Relaxed crystal structures

HoSF (P4/nmm), relaxed in PBE:
{"group": "P4/nmm", "origin": 2, "cell": {"a": 3.764, "c": 6.838}, "sites": [["Ho", "2c", 0.25, 0.25, 0.228], ["S", "2c", 0.25, 0.25, 0.6434], ["F", "2a", 0.75, 0.25, 0]]}

Zr2SF (P63/mmc), relaxed in PBE:
{"group": "P6_3/mmc", "cell": {"a": 3.281, "c": 14.098}, "sites": [["Zr", "4f", "1/3", "2/3", 0.1272], ["S", "2d", "1/3", "2/3", 0.75], ["F", "2a", 0, 0, 0]]}

TaSF2 (P4/mmm), relaxed in PBE:
{"group": "P4/mmm", "cell": {"a": 4.103, "c": 4.693}, "sites": [["Ta", "1a", 0, 0, 0], ["S", "1b", 0, 0, 0.5], ["F", "2f", 0, 0.5, 0]]}

Rh2SF (P-6m2), relaxed in PBE:
{"group": "P-6m2", "cell": {"a": 3.309, "c": 6.748}, "sites": [["Rh", "2g", 0, 0, 0.3081], ["S", "1d", "1/3", "2/3", 0.5], ["F", "1a", 0, 0, 0]]}

YSF (R-3m), relaxed in PBE:
{"group": "R-3m", "cell": {"a": 4.029, "c": 25.334}, "sites": [["Y", "3a", 0, 0, 0], ["Y", "3b", 0, 0, 0.5], ["S", "6c", 0, 0, 0.1093], ["F", "6c", 0, 0, 0.3475]]}
